Relaxed point defects in Cd3Al2Si3O12 (Ia-3d)

Each is one defect in a periodic cell, named by the atoms that it adds and removes. Nearby atoms may have rearranged, and its site needn't be the most stable one. Unless it was free, the lattice is the bulk crystal's, which may come from another functional.

O in place of one Si atom (Al8Cd12O49Si11, charge -1, atomic moments summing to 0.9 μB), loosely relaxed in r2SCAN:
80
Lattice="5.9119 5.9119 -5.9119 5.9119 5.9119 5.9119 5.9119 -5.9119 -5.9119" pbc="T T T"
O 11.388 0.516 -10.043
Si 10.378 -0.011 -8.864
Al 8.866 2.939 -8.859
O 9.333 1.161 -8.358
O 12.957 2.464 -8.418
Si 11.798 2.968 -7.392
O 8.362 3.4 -7.067
O 7.686 -0.399 -6.471
O 6.44 -4.137 -6.355
O 12.392 4.142 -6.442
O 11.26 1.811 -6.348
Si 8.86 -1.434 -5.933
Al 11.825 0.025 -5.913
Cd 8.873 1.498 -5.903
Si 8.876 4.435 -5.876
Cd 14.776 4.415 -5.916
Al 5.926 5.903 -5.897
Al 11.858 5.89 -5.882
Al 5.924 -0.036 -5.821
O 6.406 1.765 -5.493
O 10.05 -0.424 -5.407
O 7.663 5.419 -5.414
O 13.665 6.336 -5.398
O 8.264 -2.357 -4.74
O 14.281 2.506 -4.735
O 9.376 3.424 -4.682
Cd 5.915 -2.997 -4.43
Si 5.881 2.924 -4.438
Cd 11.817 3.021 -4.426
O 11.66 5.228 -4.196
O 6.352 -0.519 -4.089
O 12.268 0.545 -4.115
O 9.064 7.251 -3.708
O 8.418 1.153 -3.505
O 15.279 4.709 -3.462
O 4.723 2.38 -3.401
O 7.054 3.42 -3.422
O 12.995 8.342 -3.384
Al 8.823 -2.932 -2.989
Cd 10.35 0.006 -2.962
Cd 7.498 5.933 -2.962
Cd 13.324 5.872 -3.01
Cd 4.432 -0.025 -2.898
Si 7.394 0 -2.927
Al 2.966 2.942 -2.945
Al 8.844 2.916 -2.934
O 10.429 6.034 -2.553
O 4.706 -2.423 -2.511
O 10.642 2.439 -2.48
O 13.04 3.434 -2.458
O 8.436 -1.161 -2.404
O 2.517 1.155 -2.413
O 9.011 4.569 -2.138
O 6.362 0.529 -1.767
O 5.495 5.399 -1.775
O 11.414 6.463 -1.787
Cd 5.928 2.964 -1.472
Si 11.831 2.958 -1.47
Cd 11.818 8.931 -1.487
O 8.293 2.394 -1.183
O 3.5 3.41 -1.153
O 9.407 8.391 -1.209
O 4.146 -0.469 -0.498
O 10.086 0.44 -0.535
O 7.658 6.413 -0.484
O 11.336 4.148 -0.445
Cd 2.97 1.487 0.026
Si 8.901 1.45 -0.005
Si 8.872 7.39 -0.014
Cd 8.814 4.423 0.057
O 5.427 1.761 0.454
O 6.43 4.133 0.474
O 10.047 6.353 0.5
O 11.269 10.021 0.454
O 9.404 2.502 1.165
Si 5.904 2.936 1.487
O 8.404 4.729 2.431
O 4.725 3.488 2.493
Si 7.387 5.914 2.958
O 6.364 5.377 4.129

O in place of one Si atom (Al8Cd12O49Si11, charge -3, atomic moments summing to 0.9 μB), loosely relaxed in r2SCAN:
80
Lattice="5.9119 5.9119 -5.9119 5.9119 5.9119 5.9119 5.9119 -5.9119 -5.9119" pbc="T T T"
O 11.381 0.492 -10.049
Si 10.366 -0.013 -8.866
O 9.314 1.161 -8.386
O 12.932 2.44 -8.441
Si 11.79 2.961 -7.421
O 8.355 3.393 -7.098
O 7.732 -0.38 -6.465
O 12.406 4.139 -6.522
O 6.424 -4.152 -6.358
O 11.256 1.821 -6.353
Si 8.882 -1.42 -5.928
Al 11.841 0.025 -5.924
Cd 8.87 1.503 -5.912
Si 8.867 4.421 -5.892
Cd 14.737 4.407 -5.899
Al 11.863 5.85 -5.871
Al 5.921 5.884 -5.898
Al 5.954 0.002 -5.829
O 10.073 -0.409 -5.4
O 6.463 1.778 -5.402
O 7.647 5.392 -5.445
O 13.686 6.318 -5.377
O 8.254 -2.298 -4.742
O 14.286 2.496 -4.725
O 9.337 3.39 -4.709
Cd 5.948 -3.001 -4.446
Si 5.869 2.929 -4.417
Cd 11.805 3.024 -4.43
O 11.677 5.138 -4.28
O 6.345 -0.523 -4.089
O 12.266 0.547 -4.115
O 8.991 7.3 -3.771
O 8.417 1.152 -3.508
O 4.709 2.387 -3.38
O 7.016 3.429 -3.401
O 15.261 4.706 -3.446
O 13.01 8.37 -3.418
Al 8.811 -2.949 -3.021
Cd 10.341 0.008 -2.959
Cd 7.589 5.915 -2.968
Cd 13.203 5.856 -3.014
Cd 4.431 -0.024 -2.913
Si 7.392 0 -2.931
Al 2.961 2.943 -2.938
Al 8.818 2.942 -2.91
O 4.696 -2.437 -2.541
O 10.647 2.417 -2.473
O 8.437 -1.156 -2.417
O 2.513 1.144 -2.405
O 13.051 3.416 -2.44
O 8.963 4.513 -2.156
O 10.339 6.255 -2.168
O 6.35 0.523 -1.776
O 5.484 5.416 -1.774
O 11.608 6.598 -1.624
Cd 5.962 2.96 -1.465
Si 11.828 2.958 -1.47
Cd 11.815 8.895 -1.482
O 8.278 2.301 -1.193
O 9.367 8.456 -1.193
O 3.517 3.41 -1.136
O 4.132 -0.489 -0.53
O 10.091 0.408 -0.533
O 7.663 6.424 -0.475
O 11.367 4.149 -0.434
Si 8.907 1.425 -0.009
Cd 2.977 1.483 0.038
Cd 8.869 4.422 -0.045
Si 8.889 7.39 -0.027
O 5.452 1.755 0.441
O 11.252 10 0.447
O 6.427 4.136 0.461
O 10.062 6.379 0.543
O 9.419 2.506 1.133
Si 5.904 2.936 1.475
O 8.412 4.739 2.403
O 4.731 3.49 2.484
Al 8.861 2.935 2.93
Si 7.389 5.907 2.949
O 6.358 5.36 4.11

Cd in place of one O atom (Al8Cd13O47Si12, charge +2), loosely relaxed in r2SCAN:
80
Lattice="5.9119 5.9119 -5.9119 5.9119 5.9119 5.9119 5.9119 -5.9119 -5.9119" pbc="T T T"
Al 11.801 -0.02 -11.8
O 11.348 0.559 -10.089
Si 10.3 -0.026 -8.981
Al 8.904 2.902 -8.853
O 13.013 2.399 -8.389
O 10.671 3.433 -8.375
O 9.336 1.137 -8.339
Si 11.851 2.923 -7.362
O 8.355 3.377 -7.07
O 7.675 -0.457 -6.476
O 6.448 -4.176 -6.397
O 10.07 5.426 -6.387
O 11.336 1.708 -6.32
O 12.356 4.107 -6.315
Si 8.831 -1.496 -5.944
Al 5.923 -0.028 -5.906
Cd 8.82 1.462 -5.876
Si 8.855 4.428 -5.91
Cd 14.77 4.418 -5.917
O 10.037 -0.469 -5.47
O 6.437 1.759 -5.441
O 7.694 5.461 -5.378
O 13.606 6.368 -5.4
O 8.324 -2.493 -4.744
O 9.336 3.395 -4.718
Cd 5.919 -2.972 -4.431
Si 5.909 2.938 -4.425
Cd 11.486 3.553 -4.356
Cd 12.475 1.228 -4.341
O 6.392 -0.561 -4.138
O 11.379 5.645 -4.116
O 15.165 4.722 -3.558
O 8.452 1.138 -3.484
O 9.285 7.138 -3.47
O 4.733 2.403 -3.402
O 7.09 3.456 -3.398
O 13.001 8.362 -3.423
Cd 7.395 5.888 -3.059
Al 8.856 -2.937 -2.958
Cd 4.501 -0.029 -2.981
Si 7.416 -0.028 -2.966
Cd 10.378 -0.064 -2.932
Al 2.99 2.95 -2.941
Al 8.833 2.928 -2.932
Si 10.318 6.01 -2.906
Cd 13.302 5.965 -2.923
O 12.98 3.402 -2.58
O 10.636 2.427 -2.528
O 9.345 4.764 -2.456
O 8.423 -1.197 -2.405
O 2.617 1.107 -2.269
O 5.447 5.263 -1.974
O 6.383 0.511 -1.799
O 11.362 6.472 -1.738
Cd 5.934 2.881 -1.512
Si 11.827 2.916 -1.481
Cd 11.82 8.823 -1.461
O 8.339 2.508 -1.171
O 3.462 3.412 -1.201
O 9.418 8.406 -1.175
O 10.043 0.437 -0.562
O 11.319 4.102 -0.47
O 7.674 6.335 -0.504
Al 5.77 5.724 -0.332
Al 5.935 0.088 -0.039
Si 8.879 1.466 -0.01
Cd 8.888 4.397 0.006
Si 8.928 7.342 -0.044
Cd 2.992 1.486 0.053
O 5.39 1.855 0.397
O 6.441 4.196 0.448
O 10.053 6.298 0.518
O 11.276 10.03 0.491
O 9.41 2.485 1.173
O 8.385 8.323 1.182
Si 5.918 2.995 1.469
O 4.738 3.512 2.494
O 8.498 4.685 2.504
Si 7.546 5.762 3.252
O 6.377 5.241 4.236

Cd in place of one O atom (Al8Cd13O47Si12, charge +4), loosely relaxed in r2SCAN:
80
Lattice="5.9119 5.9119 -5.9119 5.9119 5.9119 5.9119 5.9119 -5.9119 -5.9119" pbc="T T T"
O 11.323 0.573 -10.092
Si 10.31 0.032 -8.951
Al 8.976 -2.787 -8.869
Al 14.714 2.928 -8.862
O 12.969 2.336 -8.398
O 9.316 1.19 -8.31
Si 11.822 2.921 -7.374
O 8.284 3.848 -7.147
O 7.691 -0.456 -6.51
O 6.422 -4.18 -6.393
O 12.367 4.124 -6.374
O 11.289 1.759 -6.269
O 10.104 5.497 -6.263
Al 11.684 -0.078 -6.188
Si 8.846 -1.471 -5.933
Cd 8.804 1.478 -5.927
Cd 14.729 4.422 -5.943
Si 8.894 4.567 -5.754
O 6.475 1.791 -5.485
O 10.03 -0.42 -5.401
O 7.653 5.547 -5.372
O 13.615 6.372 -5.424
O 8.326 -2.487 -4.753
O 9.307 3.354 -4.774
Cd 5.951 -2.943 -4.456
Si 5.931 2.979 -4.469
Cd 11.578 3.378 -4.47
O 6.377 -0.559 -4.189
O 11.411 5.518 -4.104
Cd 12.754 1.08 -3.7
O 15.168 4.807 -3.574
O 8.412 1.133 -3.499
O 9.289 7.093 -3.465
O 4.736 2.471 -3.441
O 7.088 3.499 -3.423
O 13.018 8.399 -3.378
Cd 4.514 0.073 -3.113
Cd 10.223 -0.159 -2.987
Si 7.363 -0.029 -2.982
Al 8.824 2.905 -2.972
Cd 7.373 5.901 -3.039
Cd 13.284 6.005 -2.959
Si 10.331 5.95 -2.931
O 10.72 2.322 -2.63
O 13.046 3.3 -2.566
O 4.728 -2.477 -2.478
O 9.341 4.71 -2.487
O 8.334 -1.23 -2.424
O 2.604 0.78 -2.154
O 5.435 5.329 -1.921
O 6.336 0.531 -1.822
O 11.351 6.464 -1.761
Cd 5.953 2.92 -1.501
Si 11.839 2.899 -1.499
Cd 11.651 8.75 -1.472
O 8.347 2.508 -1.22
O 3.509 3.44 -1.199
O 9.31 8.401 -1.127
O 10.029 0.404 -0.642
O 11.306 4.103 -0.541
O 7.586 6.358 -0.289
Si 8.882 1.442 -0.084
Cd 8.888 4.404 -0.067
Al 11.746 0.032 0.011
Al 5.953 0.09 -0.031
Al 11.837 5.879 -0.039
Si 8.869 7.349 0.033
Cd 3.025 1.546 0.056
O 5.45 1.882 0.424
O 11.309 10.054 0.398
O 10.054 6.323 0.488
O 6.392 4.307 0.577
O 9.465 2.441 1.074
O 8.348 8.29 1.303
Si 5.917 3.026 1.508
O 8.54 4.61 2.329
O 4.692 3.467 2.527
Al 8.983 2.84 2.764
Si 7.903 5.161 3.708
O 6.301 5.362 3.925

Cd in place of one O atom (Al8Cd13O47Si12, charge +3, atomic moments summing to 0.7 μB), loosely relaxed in r2SCAN:
80
Lattice="5.9119 5.9119 -5.9119 5.9119 5.9119 5.9119 5.9119 -5.9119 -5.9119" pbc="T T T"
O 11.325 0.574 -10.084
Al 8.958 -2.815 -8.878
Si 10.314 0.03 -8.937
O 12.984 2.388 -8.431
O 9.309 1.196 -8.323
Si 11.821 2.948 -7.411
O 8.336 3.831 -7.145
O 7.689 -0.451 -6.523
O 6.413 -4.184 -6.395
O 11.258 1.778 -6.37
O 12.365 4.126 -6.381
O 10.105 5.503 -6.269
Al 11.692 -0.049 -6.145
Si 8.84 -1.478 -5.954
Cd 8.818 1.474 -5.911
Cd 14.738 4.424 -5.948
Al 17.66 5.918 -5.896
Si 8.906 4.561 -5.747
O 6.471 1.799 -5.486
O 10.016 -0.437 -5.44
O 13.613 6.365 -5.401
O 7.668 5.531 -5.335
O 8.32 -2.483 -4.766
O 9.314 3.357 -4.759
Cd 5.95 -2.945 -4.475
Cd 11.582 3.291 -4.478
Si 5.924 2.966 -4.441
O 6.392 -0.536 -4.182
O 11.399 5.467 -4.099
Cd 12.773 0.997 -3.816
O 8.424 1.155 -3.499
O 15.174 4.797 -3.549
O 9.308 7.111 -3.48
O 4.736 2.435 -3.412
O 7.084 3.489 -3.405
O 13.014 8.39 -3.382
Cd 4.506 0.045 -3.088
Al 8.83 -2.951 -2.975
Cd 10.312 -0.082 -3.009
Si 7.392 -0.015 -2.979
Cd 7.37 5.93 -3.006
Cd 13.279 5.982 -2.96
Al 8.826 2.92 -2.943
Si 10.328 5.951 -2.936
O 10.644 2.423 -2.553
O 13.037 3.296 -2.57
O 4.733 -2.437 -2.525
O 9.306 4.744 -2.472
O 8.389 -1.201 -2.44
O 2.559 0.773 -2.157
O 5.433 5.341 -1.898
O 6.354 0.52 -1.814
O 11.351 6.469 -1.767
Cd 5.94 2.928 -1.484
Si 11.83 2.907 -1.498
Cd 11.653 8.776 -1.469
O 8.312 2.503 -1.199
O 3.493 3.415 -1.209
O 9.338 8.414 -1.158
O 10.021 0.408 -0.619
O 11.325 4.117 -0.516
O 7.624 6.368 -0.405
Si 8.872 1.443 -0.073
Cd 8.882 4.409 -0.068
Al 5.954 0.072 -0.021
Al 11.842 5.886 -0.036
Si 8.887 7.356 -0.005
Cd 3.006 1.54 0.056
O 5.441 1.847 0.438
O 6.413 4.249 0.498
O 10.057 6.325 0.489
O 11.271 10.043 0.462
O 9.452 2.455 1.078
O 8.386 8.305 1.263
Si 5.923 3.017 1.489
O 8.479 4.617 2.348
O 4.71 3.492 2.498
Al 8.969 2.849 2.772
Si 7.856 5.155 3.747
O 6.281 5.248 4.12

Cd in place of one O atom (Al8Cd13O47Si12, charge +1, atomic moments summing to 0.7 μB), loosely relaxed in r2SCAN:
80
Lattice="5.9119 5.9119 -5.9119 5.9119 5.9119 5.9119 5.9119 -5.9119 -5.9119" pbc="T T T"
O 11.348 0.54 -10.082
Si 10.305 -0.042 -8.968
Al 8.911 2.883 -8.868
O 9.31 1.118 -8.372
O 13.036 2.411 -8.443
Si 11.849 2.921 -7.428
O 8.37 3.369 -7.075
O 7.694 -0.44 -6.47
O 11.276 1.674 -6.528
O 6.433 -4.175 -6.374
O 12.363 4.116 -6.406
O 10.067 5.411 -6.376
Si 8.845 -1.49 -5.947
Al 5.937 -0.015 -5.899
Cd 8.879 1.469 -5.872
Si 8.832 4.432 -5.911
Cd 14.748 4.396 -5.911
Al 17.708 5.887 -5.895
O 10.047 -0.471 -5.466
O 6.447 1.768 -5.439
O 7.681 5.473 -5.379
O 13.601 6.348 -5.395
O 8.338 -2.491 -4.753
O 9.258 3.416 -4.696
Cd 5.928 -2.973 -4.448
Si 5.91 2.937 -4.415
Cd 11.418 3.522 -4.423
Cd 12.444 1.305 -4.243
O 6.409 -0.544 -4.135
O 11.374 5.614 -4.116
O 8.448 1.162 -3.472
O 15.178 4.7 -3.548
O 9.3 7.14 -3.479
O 4.743 2.389 -3.392
O 7.073 3.471 -3.377
O 13.003 8.356 -3.429
Al 8.872 -2.928 -2.967
Cd 4.508 -0.041 -2.98
Si 7.427 -0.014 -2.96
Cd 7.39 5.908 -3.045
Cd 10.405 -0.015 -2.95
Al 2.989 2.929 -2.926
Al 8.82 2.942 -2.902
Cd 13.296 5.911 -2.926
Si 10.321 6.006 -2.905
O 4.764 -2.465 -2.533
O 12.999 3.401 -2.511
O 8.452 -1.178 -2.422
O 10.573 2.467 -2.4
O 9.325 4.787 -2.431
O 2.638 1.079 -2.255
O 5.446 5.249 -1.953
O 6.386 0.522 -1.798
O 11.372 6.472 -1.743
Cd 5.917 2.901 -1.496
Si 11.819 2.934 -1.453
Cd 11.831 8.826 -1.463
O 3.483 3.408 -1.193
O 9.412 8.399 -1.175
O 8.29 2.504 -1.148
O 10.028 0.412 -0.556
O 7.669 6.35 -0.493
O 11.335 4.129 -0.434
Al 5.789 5.782 -0.311
Al 5.936 0.07 -0.046
Cd 2.984 1.481 0.045
Si 8.868 1.453 -0.013
Cd 8.88 4.399 0.027
Si 8.924 7.342 -0.03
O 5.395 1.845 0.406
O 6.438 4.205 0.454
O 10.06 6.3 0.512
O 11.276 10.021 0.491
O 9.413 2.467 1.159
O 8.424 8.319 1.203
Si 5.923 2.998 1.468
O 4.746 3.512 2.497
O 8.538 4.648 2.495
Si 7.557 5.734 3.202
O 6.399 5.228 4.234

Cd in place of one Al atom (Al7Cd13O48Si12, charge -1), relaxed in r2SCAN:
80
Lattice="5.9119 5.9119 -5.9119 5.9119 5.9119 5.9119 5.9119 -5.9119 -5.9119" pbc="T T T"
O 11.333 0.701 -9.8
Si 10.311 0.019 -8.758
O 13.02 2.442 -8.422
O 9.237 1.168 -8.253
Si 11.838 2.946 -7.412
O 8.379 3.431 -7.08
O 6.612 -3.885 -6.406
O 7.677 -0.495 -6.436
O 11.303 1.763 -6.409
O 12.362 4.114 -6.367
Si 8.86 -1.498 -5.9
Al 5.913 0 -5.914
Cd 8.846 1.457 -5.905
Si 8.981 4.397 -5.895
Cd 14.776 4.454 -5.92
O 10.028 -0.453 -5.376
O 6.503 1.715 -5.438
O 13.54 6.387 -5.325
O 7.94 5.421 -5.214
O 8.355 -2.508 -4.72
O 14.277 2.524 -4.746
O 9.486 3.324 -4.745
Cd 5.919 -2.951 -4.456
Cd 11.833 2.932 -4.457
Si 5.895 2.844 -4.398
O 12.301 0.589 -4.198
O 11.329 5.39 -4.151
O 6.367 -0.537 -4.116
O 8.437 1.168 -3.463
O 9.316 7.105 -3.471
O 7.08 3.446 -3.432
O 15.256 4.746 -3.447
O 12.992 8.364 -3.39
O 4.746 2.339 -3.324
Al 2.957 -2.956 -2.958
Cd 10.367 -0.004 -2.961
Al 2.957 2.957 -2.958
Al 8.869 2.956 -2.958
Cd 7.369 5.919 -2.953
Si 10.327 5.925 -2.967
Cd 13.28 5.92 -2.982
Cd 4.456 -0.009 -2.934
Si 7.412 -0.014 -2.948
O 12.993 3.573 -2.591
O 4.746 -2.451 -2.527
O 2.483 1.168 -2.467
O 10.658 2.466 -2.484
O 9.3 4.745 -2.453
O 8.422 -1.194 -2.443
O 6.409 0.522 -1.765
O 11.371 6.45 -1.799
O 5.438 5.322 -1.716
Cd 5.905 2.98 -1.457
Si 11.843 3.068 -1.518
Cd 11.819 8.864 -1.46
O 8.253 2.588 -1.17
O 3.462 3.389 -1.17
O 9.383 8.419 -1.195
O 9.799 0.492 -0.701
O 4.198 -0.475 -0.591
O 11.236 4.197 -0.477
O 7.71 6.365 -0.54
Cd 0.002 0.001 -0.002
Al 5.913 0 -0.002
Cd 2.961 1.459 0.003
Si 8.758 1.515 -0.02
Cd 8.893 4.456 -0.01
Al 5.913 5.912 -0.001
Si 8.879 7.409 -0.015
O 5.375 1.797 0.451
O 6.436 4.15 0.494
O 10.062 6.407 0.521
O 11.125 9.797 0.49
O 9.358 2.482 1.165
Si 5.899 2.966 1.496
O 8.502 4.743 2.338
O 4.719 3.47 2.506
Si 7.43 5.894 2.843
Al 2.958 2.956 2.954
O 6.406 5.213 3.884

Cd in place of one Si atom (Al8Cd13O48Si11, charge -2), loosely relaxed in r2SCAN:
80
Lattice="5.9119 5.9119 -5.9119 5.9119 5.9119 5.9119 5.9119 -5.9119 -5.9119" pbc="T T T"
O 11.352 0.488 -10.065
Si 10.346 0 -8.869
O 12.903 2.44 -8.459
O 9.339 1.197 -8.381
Si 11.774 2.968 -7.424
O 8.367 3.401 -7.092
O 12.415 4.125 -6.506
O 6.414 -4.135 -6.357
O 7.789 -0.409 -6.431
O 11.238 1.825 -6.356
Si 8.918 -1.443 -5.9
Al 11.823 0.023 -5.909
Al 5.995 0.058 -5.903
Cd 8.856 1.506 -5.894
Si 8.861 4.43 -5.895
Cd 14.769 4.404 -5.933
Al 11.906 5.854 -5.921
O 7.638 5.403 -5.444
O 13.701 6.321 -5.396
O 10.089 -0.423 -5.349
O 6.504 1.787 -5.317
O 8.277 -2.36 -4.743
O 14.279 2.51 -4.734
O 9.34 3.434 -4.681
Cd 5.923 -2.937 -4.463
Si 5.864 2.944 -4.4
Cd 11.85 2.955 -4.442
O 11.777 5.117 -4.3
O 6.353 -0.524 -4.121
O 12.27 0.554 -4.11
O 8.909 7.256 -3.754
O 8.427 1.164 -3.481
O 4.694 2.392 -3.38
O 6.993 3.475 -3.365
O 15.251 4.715 -3.445
Al 8.785 -2.947 -3.016
Cd 4.436 -0.001 -2.957
Si 7.391 0 -2.957
Cd 10.345 0 -2.956
Cd 7.373 5.91 -2.957
Cd 10.347 5.92 -2.959
Cd 13.319 5.91 -2.957
Al 8.788 2.947 -2.9
Al 2.959 2.952 -2.934
O 4.692 -2.392 -2.533
O 10.637 2.47 -2.485
O 8.427 -1.165 -2.432
O 2.511 1.154 -2.402
O 13.053 3.424 -2.449
O 8.92 4.569 -2.166
O 6.354 0.524 -1.792
O 5.44 5.423 -1.761
O 11.779 6.706 -1.612
Cd 5.924 2.935 -1.451
Si 11.831 2.973 -1.475
Cd 11.851 8.87 -1.47
O 8.278 2.362 -1.171
O 9.34 8.387 -1.235
O 3.541 3.4 -1.132
O 10.088 0.424 -0.564
O 4.143 -0.471 -0.485
O 11.353 4.188 -0.48
O 7.639 6.418 -0.47
Si 8.917 1.444 -0.013
Cd 2.929 1.486 -0.002
Cd 8.844 4.425 -0.002
Si 8.861 7.393 -0.019
Al 11.822 11.8 -0.004
O 6.413 4.134 0.443
O 11.239 9.999 0.444
O 5.439 1.723 0.479
O 10.056 6.383 0.483
O 9.453 2.512 1.131
Si 5.919 2.939 1.473
O 7.141 2.487 2.448
O 8.423 4.758 2.4
O 4.724 3.439 2.483
Al 8.869 2.959 2.931
Si 7.391 5.912 2.955
O 6.358 5.358 4.109

Cd in place of one Si atom (Al8Cd13O48Si11, charge -1, atomic moments summing to 0.9 μB), loosely relaxed in r2SCAN:
80
Lattice="5.9119 5.9119 -5.9119 5.9119 5.9119 5.9119 5.9119 -5.9119 -5.9119" pbc="T T T"
O 11.353 0.493 -10.063
Si 10.344 0 -8.869
O 9.335 1.192 -8.372
O 12.914 2.438 -8.446
Si 11.775 2.966 -7.416
O 8.367 3.399 -7.082
O 12.405 4.126 -6.479
O 6.416 -4.13 -6.36
O 7.78 -0.427 -6.421
O 11.241 1.82 -6.352
Si 8.922 -1.456 -5.902
Al 5.992 0.038 -5.885
Al 11.821 0.019 -5.906
Cd 8.866 1.501 -5.891
Si 8.862 4.436 -5.895
Cd 14.778 4.41 -5.935
Al 11.903 5.874 -5.938
O 7.643 5.414 -5.436
O 13.692 6.338 -5.405
O 10.085 -0.433 -5.347
O 6.494 1.786 -5.346
O 8.292 -2.402 -4.743
O 14.279 2.512 -4.744
O 9.357 3.456 -4.672
Cd 5.912 -2.943 -4.457
Si 5.864 2.946 -4.409
Cd 11.859 2.952 -4.443
O 11.773 5.155 -4.289
O 6.361 -0.536 -4.118
O 12.271 0.553 -4.113
O 8.913 7.245 -3.764
O 8.426 1.166 -3.486
O 15.246 4.719 -3.454
O 4.697 2.394 -3.389
O 7.002 3.475 -3.379
Al 8.789 -2.937 -2.993
Cd 4.44 0 -2.956
Si 7.394 0 -2.956
Cd 10.346 0 -2.956
Cd 7.348 5.911 -2.957
Cd 10.325 5.916 -2.956
Cd 13.337 5.911 -2.956
Al 8.791 2.938 -2.921
Al 2.959 2.952 -2.944
O 4.697 -2.394 -2.525
O 10.635 2.484 -2.496
O 13.047 3.434 -2.462
O 8.426 -1.165 -2.427
O 2.511 1.157 -2.412
O 8.917 4.58 -2.153
O 6.361 0.535 -1.794
O 5.441 5.419 -1.762
O 11.775 6.67 -1.623
Cd 5.912 2.942 -1.458
Si 11.831 2.975 -1.478
Cd 11.86 8.873 -1.47
O 8.292 2.403 -1.17
O 9.357 8.366 -1.243
O 3.539 3.399 -1.142
O 10.085 0.433 -0.567
O 4.146 -0.463 -0.478
O 11.34 4.188 -0.485
O 7.643 6.408 -0.478
Cd 2.919 1.482 -0.042
Si 8.922 1.456 -0.011
Cd 8.833 4.429 0.037
Si 8.862 7.387 -0.019
Al 11.821 11.804 -0.007
O 6.415 4.13 0.446
O 11.241 10.003 0.438
O 5.428 1.724 0.483
O 10.058 6.374 0.477
O 9.451 2.513 1.14
Si 5.918 2.937 1.477
O 8.423 4.754 2.409
O 7.135 2.478 2.46
O 4.723 3.426 2.494
Al 8.871 2.96 2.941
Si 7.389 5.912 2.955
O 6.359 5.358 4.11

Al in place of one O atom (Al9Cd12O47Si12, charge +1), loosely relaxed in r2SCAN:
80
Lattice="5.9119 5.9119 -5.9119 5.9119 5.9119 5.9119 5.9119 -5.9119 -5.9119" pbc="T T T"
O 11.33 0.526 -10.099
Si 10.296 -0.038 -8.967
Al 8.903 2.895 -8.881
O 13.053 2.374 -8.454
O 9.266 1.11 -8.417
Si 11.841 2.905 -7.471
O 8.373 3.37 -7.081
O 11.176 1.655 -6.674
O 7.706 -0.437 -6.476
O 6.418 -4.171 -6.366
O 12.374 4.066 -6.422
O 10.078 5.383 -6.371
Al 11.61 -0.084 -6.211
Si 8.842 -1.475 -5.916
Al 5.958 -0.018 -5.912
Cd 8.839 1.49 -5.879
Si 8.821 4.441 -5.919
Cd 14.742 4.414 -5.933
O 6.44 1.778 -5.457
O 10.015 -0.431 -5.398
O 7.658 5.485 -5.434
O 13.593 6.326 -5.358
O 8.328 -2.499 -4.75
O 9.199 3.464 -4.661
Cd 5.929 -2.973 -4.469
Cd 11.336 3.203 -4.487
Al 12.856 1.399 -4.419
Si 5.909 2.947 -4.425
O 6.427 -0.521 -4.135
O 11.336 5.416 -4.101
O 8.435 1.19 -3.452
O 15.197 4.673 -3.539
O 9.324 7.114 -3.49
O 4.759 2.381 -3.395
O 7.048 3.493 -3.372
O 13.007 8.38 -3.437
Cd 7.37 5.903 -3.121
Al 8.883 -2.927 -2.977
Cd 10.46 0.119 -3.026
Cd 13.278 5.852 -2.96
Cd 4.534 -0.069 -2.941
Si 7.44 -0.014 -2.944
Al 3.033 2.939 -2.852
Al 8.784 2.962 -2.863
Si 10.323 5.952 -2.908
O 4.777 -2.447 -2.584
O 13.034 3.342 -2.494
O 8.476 -1.177 -2.436
O 10.528 2.493 -2.34
O 9.249 4.819 -2.341
O 2.727 1.101 -2.179
O 5.451 5.26 -1.947
O 6.402 0.491 -1.764
O 11.384 6.469 -1.772
Cd 5.912 2.878 -1.476
Si 11.822 2.936 -1.457
Cd 11.858 8.864 -1.489
O 9.4 8.391 -1.163
O 8.232 2.508 -1.118
O 3.539 3.447 -1.15
O 10 0.421 -0.564
O 11.363 4.145 -0.442
O 7.559 6.488 -0.182
Al 5.93 -0.008 -0.007
Al 11.774 -0.009 -0.027
Si 8.843 1.449 -0.003
Si 8.986 7.36 -0.003
Cd 3.012 1.481 0.065
Cd 8.844 4.398 0.069
O 5.412 1.807 0.447
O 6.389 4.243 0.469
O 10.074 6.276 0.48
O 11.272 10.019 0.456
O 9.407 2.476 1.148
O 8.459 8.294 1.27
Si 5.912 3.003 1.475
O 4.735 3.509 2.5
O 8.543 4.673 2.509
Si 7.574 5.844 3.139
O 6.369 5.314 4.144
